Relaxed structures: F-43m NbRuSb(110) on F-43m InP(110)

1 cell of NbRuSb(110) on 1 of InP(110), with [1-10] along [1-10]; the film is strained by −4.3% and −4.3% in the plane and +4.4% along its normal. The learned potential PET-MAD placed the film on the substrate, for up to three pairs of terminations. DFT then relaxed up to 6 Å on each side of the interface, with the rest of the substrate held and the rest of the film rigid, and the same atoms of each slab alone.

The interface (11 In, 11 Nb, 11 P, 11 Ru and 11 Sb atoms), relaxed in r2SCAN+rVV10:
55
Lattice="4.162 0 0 0 5.886 0 0 0 60.48" pbc="T T F"
P 2.079 4.235 7.192
In 4.16 5.468 7.853
In 2.084 2.93 9.412
P 0.002 1.466 9.512
P 2.082 4.383 11.546
In 0.002 5.865 11.606
P 0 1.472 13.652
In 2.081 2.943 13.652
In 0 0 15.733
P 2.081 4.415 15.733
P 0 1.472 17.814
In 2.081 2.943 17.814
In 0 0 19.895
P 2.081 4.415 19.895
P 0 1.472 21.977
In 2.081 2.943 21.977
In 0.003 5.859 24.02
P 2.084 4.393 24.093
P 0.005 1.526 26.048
In 2.086 3.008 26.275
In 0.006 0.025 28
P 2.088 4.253 28.505
Nb 0.008 4.485 30.397
Sb 0.009 1.468 30.483
Ru 2.09 3.057 30.532
Ru 0.009 0.036 32.716
Nb 2.09 1.504 32.705
Sb 2.09 4.392 32.752
Sb 0.009 1.425 34.98
Ru 2.09 2.976 34.987
Nb 0.009 4.439 34.981
Ru 0.009 0.035 37.243
Nb 2.09 1.493 37.24
Sb 2.09 4.367 37.244
Sb 0.009 1.424 39.514
Ru 2.09 2.978 39.513
Nb 0.009 4.436 39.51
Ru 0.009 0.035 41.782
Nb 2.09 1.493 41.78
Sb 2.09 4.367 41.784
Nb 0.009 4.436 44.049
Sb 0.009 1.424 44.053
Ru 2.09 2.978 44.052
Ru 0.009 0.035 46.322
Nb 2.09 1.493 46.319
Sb 2.09 4.367 46.323
Sb 0.008 1.418 48.604
Ru 2.088 2.972 48.565
Nb 0.009 4.429 48.559
Ru 0.005 0.001 50.842
Sb 2.087 4.365 50.799
Nb 2.088 1.484 50.9
Ru 2.089 2.964 52.984
Nb 0.007 4.381 52.978
Sb 0.007 1.314 53.297

The strained slab of F-43m NbRuSb(110) alone (11 Nb, 11 Ru and 11 Sb atoms), relaxed in r2SCAN+rVV10:
33
Lattice="4.162 0 0 0 5.886 0 0 0 38.4" pbc="T T F"
Sb 0.014 1.312 7.608
Ru 2.095 2.99 8.028
Nb 0.014 4.431 8.046
Ru 0.014 0.074 10.115
Nb 2.095 1.58 10.082
Sb 2.095 4.453 10.197
Sb 0.015 1.479 12.383
Ru 2.096 3.034 12.412
Nb 0.015 4.498 12.416
Ru 0.014 0.09 14.663
Nb 2.096 1.548 14.66
Sb 2.095 4.422 14.664
Sb 0.015 1.479 16.934
Ru 2.095 3.033 16.932
Nb 0.015 4.491 16.93
Ru 0.014 0.09 19.202
Nb 2.096 1.548 19.2
Sb 2.095 4.422 19.203
Sb 0.015 1.479 21.473
Ru 2.095 3.033 21.472
Nb 0.015 4.491 21.469
Ru 0.014 0.09 23.742
Nb 2.096 1.548 23.739
Sb 2.095 4.422 23.743
Sb 0.014 1.473 26.024
Ru 2.094 3.027 25.985
Nb 0.014 4.484 25.979
Sb 2.093 4.42 28.219
Ru 0.011 0.056 28.262
Nb 2.094 1.539 28.32
Ru 2.095 3.019 30.404
Nb 0.012 4.436 30.398
Sb 0.013 1.369 30.716
